Relaxed structures: amorphous Co82C7B6P5

A learned potential made each cell by melting and quenching, and DFT then relaxed it at 0 K.

A cell of the glass, with its volume free (B6C7Co81P5), relaxed in r2SCAN:
99
Lattice="10.0354 0 0 0 10.0354 0 0 0 10.0354" pbc="T T T"
Co 2.735 0.516 0.173
Co 4.974 0.119 0.697
Co 0.625 1.428 0.847
B 1.099 3.326 0.842
Co 5.161 5.172 0.925
Co 7.489 6.964 0.997
Co 5.271 7.69 1.139
Co 4.396 2.525 1.168
Co 3.161 8.399 1.181
Co 6.808 1.565 1.33
Co 0.01 4.896 1.277
P 1.661 6.492 1.261
Co 2.736 4.34 1.415
Co 0.946 9.149 1.434
B 2.357 2.176 1.576
Co 8.866 2.871 1.725
C 6.077 3.325 1.737
P 8.96 8.234 1.777
Co 7.343 4.815 1.908
Co 8.891 0.359 2.09
C 4.916 9.308 2.387
Co 3.588 6.21 2.53
Co 6.805 9.028 2.576
Co 3.129 0.179 2.657
Co 1.01 3.273 2.918
Co 6.066 6.602 2.995
Co 4.938 4.19 3.123
Co 1.873 7.745 3.094
Co 1.015 0.858 3.21
Co 5.379 1.007 3.254
B 7.465 0.924 3.355
Co 3.298 2.458 3.358
Co 6.986 2.919 3.434
Co 1.049 5.663 3.438
Co 8.983 4.476 3.497
Co 8.426 6.899 3.636
Co 4.162 8.189 3.694
Co 9.935 8.79 3.689
Co 9.135 2.119 4.016
B 4.585 5.888 4.229
Co 2.849 4.46 4.404
Co 6.807 5.161 4.651
Co 1.962 9.182 4.761
Co 7.918 9.282 4.76
Co 5.101 2.649 5.025
Co 5.599 9.428 5.006
Co 3.617 0.788 5.148
Co 1.669 2.259 5.141
Co 2.947 6.728 5.211
B 8.915 5.582 5.274
Co 7.113 1.439 5.374
Co 0.514 4.344 5.368
Co 0.514 6.905 5.532
Co 5.598 7.106 5.488
Co 10.009 0.594 5.596
B 9.609 8.657 5.703
C 9.813 2.56 5.835
Co 8.215 3.685 5.811
Co 4.746 4.773 5.957
C 1.866 0.593 6.067
Co 8.009 7.188 6.07
Co 3.679 8.676 6.437
C 6.908 9.877 6.367
Co 2.384 4.881 6.728
Co 5.245 0.722 6.942
Co 3.502 2.791 6.854
Co 1.17 9.055 6.945
Co 5.89 3.051 7.244
Co 6.703 5.496 7.236
Co 8.507 9.458 7.253
Co 8.876 1.852 7.385
Co 1.081 2.992 7.393
Co 4.342 6.556 7.447
Co 6.106 8.48 7.43
Co 9.53 5.429 7.469
Co 2.799 0.658 7.71
Co 2.092 6.951 7.727
P 9.931 7.67 7.874
P 7.828 3.639 8.025
Co 7.906 7.333 8.527
Co 0.597 0.801 8.555
Co 6.914 1.216 8.733
Co 4.211 4.358 8.729
C 5.406 0.04 8.761
Co 4.592 1.871 8.938
Co 4.09 8.648 8.876
Co 1.635 4.921 9.097
Co 5.794 6.573 9.194
Co 1.676 8.721 9.252
Co 2.387 2.68 9.38
Co 9.732 3.27 9.359
C 9.814 5.191 9.394
Co 7.984 5.175 9.607
Co 9.223 9.225 9.749
Co 6.355 3.445 9.803
Co 3.403 6.442 9.832
Co 6.818 9.032 9.77
P 8.622 1.279 10.005
Co 10.004 6.929 10.004

A cell of the glass, with its volume free (B6C7Co83P5), relaxed in r2SCAN:
101
Lattice="10.1016 0 0 0 10.1016 0 0 0 10.1016" pbc="T T T"
Co 3.022 2.02 0.017
C 2.687 5.468 0.085
Co 0.194 7.802 0.085
Co 2.204 9.822 0.051
Co 8.02 8.695 0.159
Co 6.542 0.617 0.257
Co 6.623 4.813 0.445
Co 8.552 6.319 0.393
Co 9.525 4.014 0.554
Co 4.509 8.895 0.618
Co 1.883 3.874 0.805
Co 8.634 1.868 1.008
P 6.579 2.732 0.992
Co 10.017 9.956 1.017
Co 6.27 7.098 1.253
Co 4.622 1.152 1.41
Co 4.443 3.773 1.366
C 5.134 5.551 1.64
B 8.023 10.099 1.634
Co 0.308 6.035 1.782
Co 3.221 5.838 1.895
Co 1.555 8.211 1.925
Co 0.771 2.008 2.023
Co 2.641 0.26 2.218
Co 8.828 8.21 2.436
Co 6.362 9.178 2.378
Co 8.033 5.809 2.621
Co 3.951 8.134 2.696
Co 6.777 1.381 2.752
B 4.964 2.476 2.903
Co 8.984 3.544 2.855
B 0.744 9.876 2.867
Co 2.994 2.44 2.996
Co 6.507 3.844 2.957
Co 1.313 4.205 2.977
C 7.028 7.555 3.117
Co 9.092 0.785 3.156
Co 5.73 6.085 3.374
P 1.859 6.589 3.429
Co 4.63 0.2 3.66
Co 4.15 4.336 3.854
Co 9.915 5.89 4.115
Co 2.28 9.058 4.16
Co 1.273 1.252 4.288
C 2.007 3.076 4.534
Co 5.646 8.21 4.52
Co 9.938 8.914 4.464
Co 3.712 6.724 4.637
Co 7.707 2.505 4.664
Co 8.041 7.373 4.786
Co 7.208 10.067 4.751
Co 5.351 2.192 4.86
Co 0.035 3.439 4.908
B 5.908 4.163 4.861
Co 7.877 4.837 4.914
Co 2.102 4.915 5.133
Co 9.382 1.107 5.406
Co 3.235 0.898 5.495
Co 1.5 7.219 5.523
Co 5.697 5.87 5.876
Co 3.495 8.721 6.141
Co 4.122 4.136 6.247
C 4.878 7.517 6.243
B 9.824 7.797 6.232
Co 1.115 9.579 6.33
Co 5.391 0.048 6.434
Co 2.032 2.887 6.51
Co 9.736 5.718 6.476
Co 6.696 7.946 6.662
Co 8.686 9.4 6.69
Co 7.446 1.335 6.819
Co 8.796 3.344 6.767
Co 6.479 3.534 6.761
P 7.591 5.933 6.879
Co 4.358 2.105 7.215
P 1.633 5.232 7.219
Co 3.518 6.339 7.186
Co 0.041 1.506 7.466
Co 1.093 7.34 7.827
Co 2.372 0.897 7.904
Co 8.847 7.552 8.126
Co 5.433 4.939 8.2
P 2.66 8.832 8.16
B 6.157 1.316 8.305
Co 0.372 3.735 8.309
Co 4.754 8.092 8.307
Co 6.778 9.444 8.344
C 1.91 2.599 8.521
Co 8.376 4.933 8.627
Co 0.334 9.518 8.622
Co 2.987 4.191 8.672
Co 4.472 0.347 8.936
Co 8.585 0.642 9.017
Co 7.658 2.76 8.989
Co 6.739 6.826 8.967
Co 5.224 2.82 9.321
Co 0.839 5.644 9.541
Co 0.652 1.754 9.786
Co 2.597 7.402 9.831
Co 4.519 6.102 9.942
C 6.11 8.422 9.888

A cell of the glass, with its volume free (B6C7Co81P5), relaxed in r2SCAN:
99
Lattice="10.0354 0 0 0 10.0354 0 0 0 10.0354" pbc="T T T"
Co 2.725 0.854 0.14
Co 5.198 0.236 0.502
Co 9.673 2.462 0.687
Co 2.018 3.205 0.683
Co 3.675 6.956 0.713
Co 6.037 7.734 0.652
Co 7.872 0.956 0.766
Co 6.024 2.697 0.95
Co 9.809 6.995 0.866
Co 1.759 8.677 0.891
C 4.399 8.622 1.057
Co 4.054 4.586 1.178
Co 8.975 4.785 1.311
Co 6.482 5.088 1.439
Co 1.66 5.542 1.693
Co 3.968 2.023 1.827
P 7.795 7.063 1.839
Co 9.763 9.459 2.03
Co 1.379 1.272 2.131
Co 3.419 9.817 2.189
Co 7.738 3.172 2.282
Co 7.405 9.353 2.419
Co 0.455 3.544 2.54
P 0.837 7.601 2.738
B 3.321 5.429 2.942
Co 2.902 7.398 2.94
Co 5.265 8.537 2.853
Co 6.018 1.197 2.961
Co 9.044 1.5 2.965
Co 2.655 3.484 2.985
Co 5.195 6.205 3.007
Co 5.302 3.636 3.102
Co 9.52 6.021 3.188
Co 7.377 5.119 3.722
Co 1.632 9.503 3.845
Co 3.317 1.3 3.986
Co 7.425 7.505 3.99
C 9.884 0.22 4.098
Co 1.554 5.315 4.294
Co 9.426 3.835 4.402
Co 9.526 8.356 4.401
Co 0.933 1.837 4.516
Co 7.279 2.649 4.547
P 3.717 8.448 4.573
Co 7.919 0.215 4.653
P 3.599 3.744 4.838
Co 5.382 9.877 4.893
Co 3.681 6.224 4.964
Co 5.146 2.286 5.209
Co 5.645 4.743 5.259
Co 5.637 7.397 5.362
Co 9.551 6.045 5.526
Co 1.653 7.626 5.472
B 7.913 4.336 5.554
Co 0.279 10.009 6.044
Co 8.932 2.095 6.139
Co 0.891 3.743 6.237
Co 3.007 9.698 6.17
C 4.506 0.887 6.265
Co 2.872 2.141 6.282
Co 7.4 6.131 6.253
Co 7.821 8.578 6.332
B 9.866 7.975 6.393
C 0.878 1.827 6.538
Co 6.608 0.974 6.634
Co 3.037 4.786 6.614
Co 6.953 3.531 7.076
Co 1.167 6.004 7.195
Co 5.206 8.886 7.168
Co 5.231 5.913 7.265
Co 3.284 7.271 7.264
Co 4.638 3.312 7.426
Co 9.115 4.641 7.438
Co 1.224 8.585 7.797
C 8.072 2.191 7.884
Co 1.731 0.842 7.952
Co 8.554 0.271 8.084
Co 4.26 0.85 8.128
B 7.251 5.338 8.06
Co 9.187 7.072 8.081
Co 6.713 7.429 8.235
Co 9.949 2.433 8.27
Co 2.153 3.434 8.343
Co 6.488 1.762 8.885
Co 3.636 5.309 8.856
P 6.492 9.552 8.905
Co 3.37 8.814 9.08
Co 5.852 4.37 9.201
Co 1.725 6.814 9.348
Co 8.053 3.602 9.41
Co 0.321 4.756 9.48
B 0.161 8.3 9.484
C 1.216 1.935 9.575
Co 4.162 2.702 9.574
Co 0.217 0.261 9.846
Co 7.777 6.087 9.795
B 5.292 6.111 9.854
C 2.244 4.979 10.022
Co 8.28 8.683 9.985

A cell of the glass, with its volume free (B6C7Co83P5), relaxed in r2SCAN:
101
Lattice="10.1148 0 0 0 10.1148 0 0 0 10.1148" pbc="T T T"
B 5.019 7.907 0.023
Co 0.307 2.073 0.137
Co 6.946 7.258 0.163
Co 0.869 8.375 0.222
Co 2.105 0.542 0.319
Co 8.607 3.599 0.342
Co 4.508 4.041 0.276
Co 6.207 2.015 0.393
C 0.074 0.072 0.487
C 2.676 4.559 0.476
Co 1.971 6.363 0.72
Co 8.76 8.778 0.678
Co 6.724 4.973 0.825
Co 8.428 1.052 0.886
Co 3.225 8.366 1.031
Co 0.874 4.233 1.128
C 6.748 0.282 1.339
Co 3.9 1.976 1.314
Co 4.767 6.373 1.481
Co 5.599 8.826 1.747
Co 3.472 0.037 2.31
Co 0.274 0.313 2.317
Co 7.361 2.935 2.265
Co 1.862 2.275 2.43
Co 9.68 2.733 2.404
Co 2.995 4.652 2.411
Co 8.963 5.091 2.39
Co 7.174 6.922 2.447
Co 9.615 7.574 2.409
Co 5.109 3.643 2.549
Co 5.733 1.082 2.655
P 0.971 5.944 2.692
Co 7.78 9.375 2.701
Co 1.71 8.245 2.871
P 6.854 4.862 3.169
Co 3.96 7.86 3.274
Co 8.305 1.272 3.671
Co 3.819 2.105 3.825
Co 2.064 0.406 4.055
Co 0.837 4.175 4.116
Co 5.123 5.94 4.061
Co 6.218 8.211 4.229
Co 2.54 6.198 4.26
P 8.479 7.82 4.304
Co 8.504 3.539 4.428
Co 0.035 9.388 4.395
Co 0.294 1.828 4.495
Co 4.357 9.866 4.492
P 6.299 0.775 4.645
Co 3.615 4.221 4.82
Co 0.137 6.585 4.842
Co 6.031 3.718 4.943
Co 7.765 5.866 4.894
Co 2.117 8.336 5.256
Co 7.996 9.641 5.348
C 9.432 4.92 5.394
B 3.21 0.77 5.764
Co 2.191 2.579 5.784
P 4.944 7.539 5.829
Co 4.833 1.877 5.991
Co 7.335 1.938 6.166
Co 1.429 0.183 6.417
Co 9.456 0.972 6.43
Co 1.527 5.006 6.389
C 1.262 6.959 6.403
Co 5.852 9.595 6.365
Co 9.899 3.35 6.462
Co 5.447 5.436 6.6
Co 7.421 7.586 6.558
Co 7.659 4.231 6.709
Co 10.003 8.417 6.665
B 3.418 4.706 6.816
Co 3.198 6.705 6.802
C 6.012 3.253 6.929
Co 3.647 9.17 6.943
Co 9.397 5.891 7.121
B 2.29 3.491 7.652
Co 7.816 9.927 7.68
Co 3.227 1.308 7.833
Co 4.418 3.468 7.941
Co 0.966 1.928 7.979
Co 5.527 7.914 8.124
Co 5.871 1.485 8.166
C 5.782 9.767 8.191
Co 7.339 6.073 8.335
Co 8.556 2.26 8.43
Co 1.054 6.907 8.398
B 8.572 4.439 8.525
Co 1.931 9.345 8.488
Co 8.794 7.887 8.639
Co 9.816 0.037 8.776
Co 0.46 4.252 8.759
Co 2.806 5.18 8.772
Co 6.616 3.769 8.855
Co 5.14 5.813 9.111
Co 3.277 7.522 9.051
B 4.324 2.041 9.457
Co 4.342 9.953 9.536
Co 2.456 2.932 9.648
Co 6.746 9.583 9.783
Co 9.276 6.011 10.061
